Relaxed structures from a DFT study of these cases:
- HfCl4 adsorbed on a full inhibitor layer of ethanol (bound by EtOH → C2H5O* + ½ H2; 4.2 per nm²) on bare Pt(111)
- the reaction [C2H4O]H* + HfCl4 → [C2H4O]HfCl3* + HCl at a full inhibitor layer of ethanol (bound by EtOH → C2H5O* + ½ H2; 4.2 per nm²) on bare Pt(111)
- HfCl4 adsorbed on a full inhibitor layer of ethanol (bound by EtOH → C2H5O* + ½ H2; 4.2 per nm²), less one molecule per cell, on bare Pt(111)
- the reaction HfCl4 → HfCl3* + Cl* at a full inhibitor layer of ethanol (bound by EtOH → C2H5O* + ½ H2; 4.2 per nm²), less one molecule per cell, on bare Pt(111)

They can include metastable forms and reference structures, such as a clean host or a free molecule. Learned potentials proposed many of the starting structures, and made any amorphous part.

A slab (C14Cl4H35HfO7Pt100), relaxed in r2SCAN+rVV10 with the first 50 atoms held:
161
Lattice="13.878 0 0 -6.939 12.0187 0 0 0 25" pbc="T T F"
Pt 0 1.602 6
Pt 2.776 1.602 6
Pt 5.551 1.602 6
Pt 8.327 1.602 6
Pt 11.102 1.602 6
Pt -1.388 4.006 6
Pt 1.388 4.006 6
Pt 4.163 4.006 6
Pt 6.939 4.006 6
Pt 9.715 4.006 6
Pt -2.776 6.41 6
Pt 0 6.41 6
Pt 2.776 6.41 6
Pt 5.551 6.41 6
Pt 8.327 6.41 6
Pt -4.163 8.814 6
Pt -1.388 8.814 6
Pt 1.388 8.814 6
Pt 4.163 8.814 6
Pt 6.939 8.814 6
Pt -5.551 11.217 6
Pt -2.776 11.217 6
Pt 0 11.217 6
Pt 2.776 11.217 6
Pt 5.551 11.217 6
Pt 1.388 0.801 8.266
Pt 4.163 0.801 8.266
Pt 6.939 0.801 8.266
Pt 9.715 0.801 8.266
Pt 12.49 0.801 8.266
Pt 0 3.205 8.266
Pt 2.776 3.205 8.266
Pt 5.551 3.205 8.266
Pt 8.327 3.205 8.266
Pt 11.102 3.205 8.266
Pt -1.388 5.609 8.266
Pt 1.388 5.609 8.266
Pt 4.163 5.609 8.266
Pt 6.939 5.609 8.266
Pt 9.715 5.609 8.266
Pt -2.776 8.012 8.266
Pt 0 8.012 8.266
Pt 2.776 8.012 8.266
Pt 5.551 8.012 8.266
Pt 8.327 8.012 8.266
Pt -4.163 10.416 8.266
Pt -1.388 10.416 8.266
Pt 1.388 10.416 8.266
Pt 4.163 10.416 8.266
Pt 6.939 10.416 8.266
Pt 0.003 0.006 10.527
Pt 5.567 0.022 10.521
Pt 8.348 0.001 10.521
Pt 1.366 2.393 10.528
Pt 4.16 2.399 10.519
Pt 9.726 2.411 10.527
Pt 0.001 4.81 10.494
Pt 2.769 4.83 10.526
Pt 5.563 4.8 10.502
Pt 11.099 4.779 10.529
Pt -4.138 7.195 10.482
Pt -1.354 7.222 10.531
Pt 1.418 7.216 10.546
Pt 4.146 7.213 10.513
Pt 6.955 7.213 10.508
Pt -2.733 9.594 10.522
Pt 0.007 9.607 10.525
Pt 2.787 9.644 10.537
Pt 5.586 9.593 10.529
Pt 8.333 9.597 10.52
Pt -4.155 12.006 10.488
Pt 4.156 12 10.525
Pt -1.365 2.376 10.552
Pt 6.916 2.409 10.568
Pt 8.341 4.766 10.561
Pt 4.122 4.007 12.747
Pt 5.561 6.436 12.72
Pt 8.375 6.411 12.736
Pt -2.772 11.175 12.747
Pt 2.741 1.596 12.759
Pt 8.313 1.602 12.765
Pt 11.115 1.597 12.772
Pt -1.356 4.001 12.776
Pt 1.385 3.982 12.779
Pt -2.73 6.401 12.757
Pt 0.041 6.385 12.782
Pt -4.105 8.785 12.752
Pt 1.43 8.822 12.787
Pt 4.191 8.83 12.768
Pt -5.516 11.185 12.762
Pt 0.007 11.216 12.754
Pt 5.575 11.184 12.761
Pt 6.928 4.032 12.867
Pt 5.484 1.574 12.955
Pt 9.731 3.982 13.033
Pt 2.813 6.426 13.023
Pt -1.311 8.795 13.027
Pt 6.999 8.794 13.006
Pt 2.785 11.241 13.018
Pt -0.008 1.541 13.053
H 7.284 1.582 14.767
C 5.313 1.627 14.991
C 0.088 1.214 15.109
C 10.008 3.964 15.077
C 2.965 6.585 15.095
C 7.142 8.552 15.086
C -1.197 8.893 15.119
C 2.677 11.61 15.065
H 1.089 0.787 15.23
H 4.914 2.615 15.226
H 11.018 3.557 15.167
H -3.266 5.992 15.187
H 7.14 7.459 15.174
H -0.53 10.714 15.224
H -2.291 11.58 15.246
H 1.631 11.874 15.219
Cl 6.589 4.644 15.338
H 2.365 7.472 15.302
H -4.601 8.707 15.27
H -2.223 9.21 15.349
H 6.286 11.406 15.261
O 10.364 0.741 15.4
H -1.458 6.773 15.438
H 11.327 0.535 15.5
H 3.427 0.797 15.508
H 3.017 4.47 15.547
H 1.4 5.19 15.528
H 4.806 6.092 15.54
O 4.269 6.904 15.506
H 0.212 7.339 15.54
O -0.265 9.836 15.542
H -5.448 10.241 15.523
O 13.012 0.284 15.579
O 6.68 1.589 15.559
H 0.711 3.187 15.617
H 5.283 8.471 15.556
H 2.453 9.567 15.635
C 4.484 0.562 15.66
H 9.607 2.12 15.687
H -1.036 2.958 15.706
C 9.935 5.32 15.721
H 8.937 5.754 15.683
O 6.021 9.103 15.675
C 8.377 9.162 15.696
O 9.163 3.016 15.785
C 2.44 5.363 15.805
C -0.824 7.591 15.773
H 4.118 10.184 15.778
C -0.071 2.485 15.895
C 3.066 10.426 15.904
H 4.692 0.545 16.734
H 10.248 5.253 16.768
H 8.359 8.979 16.776
H 2.505 5.52 16.888
H -0.916 7.699 16.86
H 0.003 2.262 16.965
H 2.882 10.671 16.956
Hf 7.393 3.012 17.139
Cl 5.227 2.918 18.06
Cl 8.405 1.152 18.156
Cl 8.176 4.742 18.515

A slab (C14Cl4H35HfO7Pt100), relaxed in r2SCAN+rVV10 with the first 50 atoms held:
161
Lattice="13.878 0 0 -6.939 12.0187 0 0 0 25" pbc="T T F"
Pt 0 1.602 6
Pt 2.776 1.602 6
Pt 5.551 1.602 6
Pt 8.327 1.602 6
Pt 11.102 1.602 6
Pt -1.388 4.006 6
Pt 1.388 4.006 6
Pt 4.163 4.006 6
Pt 6.939 4.006 6
Pt 9.715 4.006 6
Pt -2.776 6.41 6
Pt 0 6.41 6
Pt 2.776 6.41 6
Pt 5.551 6.41 6
Pt 8.327 6.41 6
Pt -4.163 8.814 6
Pt -1.388 8.814 6
Pt 1.388 8.814 6
Pt 4.163 8.814 6
Pt 6.939 8.814 6
Pt -5.551 11.217 6
Pt -2.776 11.217 6
Pt 0 11.217 6
Pt 2.776 11.217 6
Pt 5.551 11.217 6
Pt 1.388 0.801 8.266
Pt 4.163 0.801 8.266
Pt 6.939 0.801 8.266
Pt 9.715 0.801 8.266
Pt 12.49 0.801 8.266
Pt 0 3.205 8.266
Pt 2.776 3.205 8.266
Pt 5.551 3.205 8.266
Pt 8.327 3.205 8.266
Pt 11.102 3.205 8.266
Pt -1.388 5.609 8.266
Pt 1.388 5.609 8.266
Pt 4.163 5.609 8.266
Pt 6.939 5.609 8.266
Pt 9.715 5.609 8.266
Pt -2.776 8.012 8.266
Pt 0 8.012 8.266
Pt 2.776 8.012 8.266
Pt 5.551 8.012 8.266
Pt 8.327 8.012 8.266
Pt -4.163 10.416 8.266
Pt -1.388 10.416 8.266
Pt 1.388 10.416 8.266
Pt 4.163 10.416 8.266
Pt 6.939 10.416 8.266
Pt 0.003 0.004 10.525
Pt 5.569 0.029 10.527
Pt 8.36 0.002 10.514
Pt 1.366 2.39 10.522
Pt 4.165 2.399 10.517
Pt 6.918 2.401 10.504
Pt 9.745 2.428 10.532
Pt -2.768 4.804 10.52
Pt 0 4.827 10.502
Pt 2.769 4.829 10.523
Pt 5.553 4.814 10.483
Pt 8.353 4.797 10.52
Pt -4.146 7.22 10.482
Pt 4.13 7.215 10.538
Pt 6.942 7.226 10.506
Pt -2.73 9.614 10.524
Pt 0.024 9.612 10.536
Pt 2.789 9.641 10.544
Pt 5.561 9.588 10.527
Pt 8.322 9.607 10.518
Pt -4.156 12.013 10.483
Pt 4.159 12.008 10.52
Pt 12.508 2.369 10.575
Pt -1.347 7.249 10.569
Pt 1.399 7.203 10.621
Pt 8.298 1.667 12.712
Pt -1.375 3.99 12.746
Pt 1.406 3.961 12.747
Pt 4.166 3.998 12.748
Pt -2.77 6.439 12.743
Pt 5.582 6.419 12.738
Pt 8.345 6.434 12.744
Pt 5.589 11.188 12.735
Pt 0.022 11.272 12.746
Pt 2.784 1.602 12.768
Pt 11.126 1.612 12.82
Pt 6.942 4.044 12.76
Pt -4.117 8.826 12.76
Pt 4.172 8.815 12.817
Pt 1.44 8.85 12.837
Pt -5.503 11.2 12.764
Pt -2.772 11.25 12.756
Pt 0.022 6.416 12.883
Pt 5.552 1.638 13.019
Pt 9.714 4.06 13.008
Pt 2.836 6.39 13.04
Pt 6.991 8.813 12.967
Pt -1.35 8.897 13.033
Pt 2.795 11.244 12.991
Pt 0.023 1.537 13.068
H 0.657 8.735 14.839
H 5.103 9.408 14.907
C 2.767 11.938 14.933
H 8.724 0.393 15.004
O 10.655 0.996 15.04
C 6.911 8.749 15.037
C -1.161 9.396 15.03
H -0.888 10.458 15.021
C 0.19 1.206 15.122
C 5.555 1.886 15.113
C 9.764 4.162 15.104
C 2.91 6.141 15.068
H 1.164 0.714 15.207
H 5.395 2.968 15.186
Cl -0.507 5.795 15.209
H 6.651 7.699 15.213
H 11.567 0.677 15.333
H 10.846 4.096 15.278
H 4.806 5.153 15.288
H 2.275 5.285 15.292
H 9.714 6.294 15.298
H 2.548 8.082 15.269
H 3.48 1.427 15.394
H 8.118 5.516 15.443
H 6.297 11.419 15.416
H 7.428 2.235 15.5
H 9.717 2.297 15.548
H 0.897 3.188 15.536
H 8.97 8.453 15.487
O 5.879 9.594 15.484
H -3.169 9.79 15.492
H -5.409 10.15 15.529
H 4.557 0.034 15.604
O 13.076 0.343 15.637
O 6.774 1.52 15.637
H 4.863 6.903 15.559
O -0.004 8.718 15.6
O 9.113 3.064 15.651
C 9.183 5.422 15.682
C 4.265 6.002 15.711
O 2.241 7.275 15.725
C 4.453 1.106 15.776
H -0.839 2.984 15.771
C 8.163 9.126 15.765
C 0.13 2.496 15.886
H -2.688 8.121 15.86
C -2.366 9.163 15.875
H 2.113 10.219 15.999
H 3.878 10.427 16.063
C 2.923 10.946 16.05
H 9.296 5.392 16.772
H 4.135 5.849 16.788
H 7.992 9.051 16.846
H 4.495 1.291 16.855
H -2.162 9.447 16.914
H 0.293 2.297 16.951
H 2.817 11.469 17.008
Hf 0.489 7.169 17.113
Cl 1.538 5.251 17.987
Cl -1.548 6.972 18.256
Cl 1.473 8.835 18.444

A slab (C14Cl4H35HfO7Pt100), relaxed in r2SCAN+rVV10 with the first 50 atoms held:
161
Lattice="13.878 0 0 -6.939 12.0187 0 0 0 25" pbc="T T F"
Pt 0 1.602 6
Pt 2.776 1.602 6
Pt 5.551 1.602 6
Pt 8.327 1.602 6
Pt 11.102 1.602 6
Pt -1.388 4.006 6
Pt 1.388 4.006 6
Pt 4.163 4.006 6
Pt 6.939 4.006 6
Pt 9.715 4.006 6
Pt -2.776 6.41 6
Pt 0 6.41 6
Pt 2.776 6.41 6
Pt 5.551 6.41 6
Pt 8.327 6.41 6
Pt -4.163 8.814 6
Pt -1.388 8.814 6
Pt 1.388 8.814 6
Pt 4.163 8.814 6
Pt 6.939 8.814 6
Pt -5.551 11.217 6
Pt -2.776 11.217 6
Pt 0 11.217 6
Pt 2.776 11.217 6
Pt 5.551 11.217 6
Pt 1.388 0.801 8.266
Pt 4.163 0.801 8.266
Pt 6.939 0.801 8.266
Pt 9.715 0.801 8.266
Pt 12.49 0.801 8.266
Pt 0 3.205 8.266
Pt 2.776 3.205 8.266
Pt 5.551 3.205 8.266
Pt 8.327 3.205 8.266
Pt 11.102 3.205 8.266
Pt -1.388 5.609 8.266
Pt 1.388 5.609 8.266
Pt 4.163 5.609 8.266
Pt 6.939 5.609 8.266
Pt 9.715 5.609 8.266
Pt -2.776 8.012 8.266
Pt 0 8.012 8.266
Pt 2.776 8.012 8.266
Pt 5.551 8.012 8.266
Pt 8.327 8.012 8.266
Pt -4.163 10.416 8.266
Pt -1.388 10.416 8.266
Pt 1.388 10.416 8.266
Pt 4.163 10.416 8.266
Pt 6.939 10.416 8.266
Pt 0.002 0.014 10.524
Pt 5.57 0.025 10.52
Pt 8.35 -0.001 10.524
Pt 1.367 2.403 10.526
Pt 4.164 2.403 10.517
Pt 9.727 2.415 10.528
Pt 0.002 4.82 10.495
Pt 2.774 4.834 10.528
Pt 5.567 4.803 10.501
Pt 11.102 4.788 10.531
Pt -4.136 7.198 10.486
Pt -1.353 7.232 10.539
Pt 1.421 7.216 10.545
Pt 4.149 7.212 10.516
Pt 6.958 7.214 10.51
Pt -2.736 9.6 10.516
Pt 0.012 9.609 10.523
Pt 2.794 9.644 10.536
Pt 5.589 9.592 10.529
Pt 8.331 9.598 10.52
Pt -4.16 12.013 10.48
Pt 4.162 12.006 10.521
Pt -1.364 2.387 10.554
Pt 6.915 2.407 10.562
Pt 8.346 4.771 10.558
Pt 2.747 1.609 12.744
Pt 5.574 6.43 12.728
Pt 8.38 6.414 12.742
Pt -2.78 11.198 12.73
Pt 8.322 1.618 12.754
Pt 11.132 1.607 12.772
Pt -1.345 4.019 12.778
Pt 1.394 3.998 12.777
Pt 4.139 4.009 12.751
Pt -2.722 6.417 12.766
Pt 0.045 6.406 12.789
Pt -4.109 8.796 12.752
Pt 1.44 8.824 12.788
Pt 4.203 8.826 12.769
Pt -5.519 11.192 12.757
Pt 0.014 11.23 12.759
Pt 5.59 11.184 12.757
Pt 6.942 4.027 12.853
Pt 0.001 1.558 13.05
Pt 5.507 1.579 12.981
Pt 9.744 3.995 13.032
Pt 2.819 6.428 13.026
Pt -1.325 8.833 13.009
Pt 7.002 8.794 13.015
Pt 2.808 11.241 12.991
C 5.251 1.622 15.013
C 2.754 11.64 15.023
C 0.117 1.241 15.102
C 10.026 3.958 15.076
C 2.962 6.576 15.096
C 7.152 8.534 15.094
C -1.221 9.141 15.06
H 1.122 0.825 15.219
H 4.959 2.648 15.228
H 11.035 3.546 15.158
H -3.2 5.964 15.224
H 7.188 7.439 15.167
H 0.541 9.931 15.181
H 6.323 11.431 15.206
H 1.712 11.925 15.185
O 10.446 0.776 15.336
H 3.264 0.894 15.26
H 2.397 7.486 15.305
H -4.596 8.748 15.278
H -2.225 9.47 15.337
Cl 6.618 4.584 15.409
O -0.363 10.233 15.37
H -2.455 11.637 15.351
H 11.407 0.564 15.466
H 2.913 4.461 15.543
H 1.332 5.26 15.529
O 4.275 6.843 15.52
H 0.21 7.601 15.539
H -5.485 10.255 15.542
O 13.058 0.29 15.58
C 4.267 0.655 15.621
H 0.699 3.228 15.601
H 4.782 6.013 15.552
H -1.466 7.07 15.603
H 5.295 8.387 15.562
H 2.622 9.573 15.609
O 6.537 1.462 15.676
H 9.627 2.113 15.655
H -1.037 2.947 15.747
C 9.967 5.308 15.734
H 8.982 5.769 15.674
O 6.015 9.036 15.693
C 8.37 9.175 15.707
H 6.702 0.512 15.8
O 9.179 3.002 15.769
C 2.38 5.38 15.806
C -0.802 7.905 15.818
H 4.226 10.272 15.784
C -0.053 2.501 15.901
C 3.164 10.479 15.89
H 4.286 0.758 16.712
H 10.251 5.221 16.788
H 8.357 8.985 16.786
H 2.455 5.531 16.889
H -0.823 8.116 16.894
H 2.951 10.718 16.937
H 0.065 2.275 16.966
Hf 7.42 2.957 17.133
Cl 8.347 0.945 17.978
Cl 5.296 2.976 18.167
Cl 8.381 4.483 18.624

A slab (C14H35O7Pt100), relaxed in r2SCAN+rVV10 with the first 50 atoms held:
156
Lattice="13.878 0 0 -6.939 12.0187 0 0 0 25" pbc="T T F"
Pt 0 1.602 6
Pt 2.776 1.602 6
Pt 5.551 1.602 6
Pt 8.327 1.602 6
Pt 11.102 1.602 6
Pt -1.388 4.006 6
Pt 1.388 4.006 6
Pt 4.163 4.006 6
Pt 6.939 4.006 6
Pt 9.715 4.006 6
Pt -2.776 6.41 6
Pt 0 6.41 6
Pt 2.776 6.41 6
Pt 5.551 6.41 6
Pt 8.327 6.41 6
Pt -4.163 8.814 6
Pt -1.388 8.814 6
Pt 1.388 8.814 6
Pt 4.163 8.814 6
Pt 6.939 8.814 6
Pt -5.551 11.217 6
Pt -2.776 11.217 6
Pt 0 11.217 6
Pt 2.776 11.217 6
Pt 5.551 11.217 6
Pt 1.388 0.801 8.266
Pt 4.163 0.801 8.266
Pt 6.939 0.801 8.266
Pt 9.715 0.801 8.266
Pt 12.49 0.801 8.266
Pt 0 3.205 8.266
Pt 2.776 3.205 8.266
Pt 5.551 3.205 8.266
Pt 8.327 3.205 8.266
Pt 11.102 3.205 8.266
Pt -1.388 5.609 8.266
Pt 1.388 5.609 8.266
Pt 4.163 5.609 8.266
Pt 6.939 5.609 8.266
Pt 9.715 5.609 8.266
Pt -2.776 8.012 8.266
Pt 0 8.012 8.266
Pt 2.776 8.012 8.266
Pt 5.551 8.012 8.266
Pt 8.327 8.012 8.266
Pt -4.163 10.416 8.266
Pt -1.388 10.416 8.266
Pt 1.388 10.416 8.266
Pt 4.163 10.416 8.266
Pt 6.939 10.416 8.266
Pt 0.001 0.012 10.531
Pt 5.56 0.019 10.526
Pt 1.376 2.394 10.53
Pt 4.169 2.4 10.532
Pt 6.922 2.388 10.52
Pt 9.73 2.417 10.522
Pt 0.005 4.81 10.498
Pt 2.78 4.824 10.542
Pt 5.552 4.802 10.493
Pt 8.344 4.785 10.52
Pt 11.104 4.79 10.528
Pt -4.146 7.208 10.488
Pt -1.364 7.227 10.532
Pt 1.417 7.21 10.546
Pt 4.145 7.208 10.53
Pt 6.941 7.22 10.512
Pt -2.746 9.611 10.524
Pt 0 9.601 10.531
Pt 2.784 9.637 10.538
Pt 5.578 9.594 10.531
Pt 8.32 9.605 10.522
Pt -4.16 12.013 10.491
Pt 1.411 12.011 10.524
Pt 4.159 12.005 10.525
Pt -1.363 2.386 10.552
Pt 8.32 1.631 12.748
Pt 8.345 6.41 12.731
Pt 2.773 1.603 12.766
Pt 11.117 1.614 12.779
Pt -1.372 4.018 12.782
Pt 1.399 3.986 12.774
Pt 4.166 3.995 12.791
Pt 6.932 4.015 12.767
Pt -2.754 6.402 12.764
Pt 0.025 6.4 12.778
Pt 5.569 6.394 12.751
Pt -4.137 8.804 12.752
Pt 1.409 8.82 12.801
Pt 4.182 8.816 12.771
Pt -5.523 11.2 12.775
Pt -2.781 11.218 12.769
Pt 0.003 11.22 12.751
Pt 5.577 11.185 12.758
Pt -0.005 1.571 13.033
Pt 5.555 1.593 13.005
Pt 9.707 4.022 13.001
Pt 2.794 6.42 13.024
Pt -1.376 8.816 13.001
Pt 6.973 8.793 13.015
Pt 2.792 11.241 12.99
C 2.746 11.619 15.037
C 0.059 1.347 15.095
C 5.659 1.588 15.101
C 9.659 4.021 15.107
C 2.905 6.519 15.089
H 7.181 7.414 15.142
C 7.094 8.505 15.09
C -1.439 8.944 15.064
H 6.497 11.461 15.106
H 4.747 5.911 15.228
H 0.351 9.685 15.177
H 1.719 11.958 15.184
H 1.118 1.128 15.274
H 6.076 2.579 15.299
H 10.737 3.963 15.306
H 9.504 6.166 15.324
H 2.4 7.453 15.343
H -4.67 8.794 15.3
H -2.429 9.342 15.297
H 11.452 0.44 15.442
O 10.5 0.698 15.361
H 3.581 2.114 15.366
H -1.936 6.876 15.427
H 3.912 0.379 15.515
O 6.593 0.669 15.53
H 9.559 2.128 15.486
H 2.73 4.401 15.495
H 1.199 5.288 15.487
H 7.963 5.28 15.459
O 4.241 6.684 15.533
H -0.207 7.223 15.503
H 5.243 8.253 15.544
O -0.524 9.923 15.528
H -0.703 11.776 15.506
O 13.152 0.259 15.554
H -1.442 2.797 15.607
O 8.983 2.918 15.565
H 0.208 3.429 15.572
H 2.5 9.55 15.572
H -5.604 10.265 15.578
C 4.302 1.379 15.735
C 9.03 5.256 15.696
C -1.198 7.617 15.746
O 5.93 8.936 15.692
C 8.279 9.182 15.728
C -0.401 2.569 15.842
C 2.25 5.344 15.772
H 4.143 10.156 15.775
C 3.091 10.416 15.874
H 4.403 1.488 16.824
H 9.137 5.213 16.787
H -1.266 7.754 16.832
H 8.263 8.979 16.805
H -0.318 2.39 16.921
H 2.323 5.473 16.859
H 2.882 10.641 16.927

A slab (C14Cl3H34HfO7Pt100), relaxed in r2SCAN+rVV10 with the first 50 atoms held:
159
Lattice="13.878 0 0 -6.939 12.0187 0 0 0 25" pbc="T T F"
Pt 0 1.602 6
Pt 2.776 1.602 6
Pt 5.551 1.602 6
Pt 8.327 1.602 6
Pt 11.102 1.602 6
Pt -1.388 4.006 6
Pt 1.388 4.006 6
Pt 4.163 4.006 6
Pt 6.939 4.006 6
Pt 9.715 4.006 6
Pt -2.776 6.41 6
Pt 0 6.41 6
Pt 2.776 6.41 6
Pt 5.551 6.41 6
Pt 8.327 6.41 6
Pt -4.163 8.814 6
Pt -1.388 8.814 6
Pt 1.388 8.814 6
Pt 4.163 8.814 6
Pt 6.939 8.814 6
Pt -5.551 11.217 6
Pt -2.776 11.217 6
Pt 0 11.217 6
Pt 2.776 11.217 6
Pt 5.551 11.217 6
Pt 1.388 0.801 8.266
Pt 4.163 0.801 8.266
Pt 6.939 0.801 8.266
Pt 9.715 0.801 8.266
Pt 12.49 0.801 8.266
Pt 0 3.205 8.266
Pt 2.776 3.205 8.266
Pt 5.551 3.205 8.266
Pt 8.327 3.205 8.266
Pt 11.102 3.205 8.266
Pt -1.388 5.609 8.266
Pt 1.388 5.609 8.266
Pt 4.163 5.609 8.266
Pt 6.939 5.609 8.266
Pt 9.715 5.609 8.266
Pt -2.776 8.012 8.266
Pt 0 8.012 8.266
Pt 2.776 8.012 8.266
Pt 5.551 8.012 8.266
Pt 8.327 8.012 8.266
Pt -4.163 10.416 8.266
Pt -1.388 10.416 8.266
Pt 1.388 10.416 8.266
Pt 4.163 10.416 8.266
Pt 6.939 10.416 8.266
Pt 0.015 0.016 10.529
Pt 2.78 0.002 10.49
Pt 5.555 0.031 10.522
Pt 8.354 0.005 10.519
Pt 1.368 2.408 10.525
Pt 4.164 2.416 10.524
Pt 6.921 2.398 10.526
Pt 9.741 2.411 10.543
Pt 0.001 4.815 10.493
Pt 2.777 4.836 10.537
Pt 5.561 4.81 10.5
Pt 8.354 4.782 10.534
Pt 11.104 4.791 10.525
Pt -4.149 7.204 10.494
Pt -1.359 7.235 10.529
Pt 1.421 7.221 10.531
Pt 4.159 7.207 10.53
Pt 6.951 7.211 10.527
Pt -2.745 9.607 10.523
Pt 0.002 9.623 10.519
Pt 2.8 9.647 10.533
Pt 5.595 9.589 10.521
Pt 8.332 9.602 10.525
Pt 4.174 12.005 10.517
Pt 12.499 2.374 10.585
Pt -2.773 11.209 12.748
Pt 5.612 11.173 12.741
Pt 2.764 1.618 12.756
Pt 8.295 1.647 12.753
Pt 11.136 1.6 12.831
Pt -1.35 4.034 12.775
Pt 1.406 4.012 12.779
Pt 4.154 4.037 12.782
Pt 6.938 4.039 12.782
Pt -2.736 6.422 12.756
Pt 0.031 6.415 12.778
Pt 5.578 6.407 12.781
Pt 8.366 6.401 12.772
Pt -4.113 8.8 12.767
Pt 1.427 8.835 12.758
Pt 4.211 8.823 12.765
Pt -5.507 11.197 12.775
Pt 0.011 11.253 12.751
Pt 0.027 1.584 13.032
Pt 5.505 1.601 12.97
Pt 9.734 4.021 13.009
Pt 2.803 6.449 13.019
Pt -1.331 8.821 13.002
Pt 7 8.788 13.018
Pt 2.792 11.249 12.955
H 7.249 2.151 14.839
H 0.367 10.242 14.883
C 2.907 11.844 14.934
O 10.762 0.916 15.001
C 5.305 1.729 15
H 8.862 0.257 15.142
C 0.167 1.406 15.093
C 9.868 3.96 15.092
C 2.787 6.762 15.085
C 7.132 8.519 15.106
C -1.151 9.065 15.073
H 6.598 11.524 15.141
H 1.226 1.173 15.244
H 4.552 2.494 15.178
H 10.451 3.046 15.222
H -2.339 5.293 15.246
H 7.216 7.427 15.156
H 2.324 7.749 15.161
H -1.863 9.884 15.219
H 11.67 0.587 15.262
H -4.627 8.826 15.285
H 4.068 0.03 15.419
H 0.953 5.727 15.435
O 0.145 9.45 15.416
O 6.559 2.279 15.534
H 0.356 3.489 15.531
H 9.949 6.065 15.484
O 13.258 0.327 15.583
H 2.387 4.706 15.622
O 4.087 6.884 15.584
H -0.882 7.008 15.631
H 5.275 8.292 15.579
H -5.575 10.285 15.589
H -1.3 2.886 15.654
O 8.637 3.775 15.663
C 10.543 5.169 15.672
H -2.552 7.597 15.715
O 5.975 8.968 15.694
C 8.322 9.201 15.726
H 4.263 10.346 15.683
H -1.133 11.771 15.692
C 4.998 0.479 15.777
C -0.252 2.642 15.841
C 1.982 5.705 15.795
H 4.4 6.015 15.897
C -1.513 7.862 15.882
H 2.546 9.945 15.858
C 3.276 10.753 15.899
H 4.881 0.739 16.836
H 10.631 5.045 16.76
H 8.321 8.983 16.8
H -0.12 2.477 16.916
Hf 7.182 3.85 16.909
H 1.992 5.905 16.873
H -1.372 8.097 16.944
H 3.281 11.159 16.918
Cl 4.784 4.162 17.087
Cl 7.588 6.079 17.59
Cl 7.855 2.538 18.699
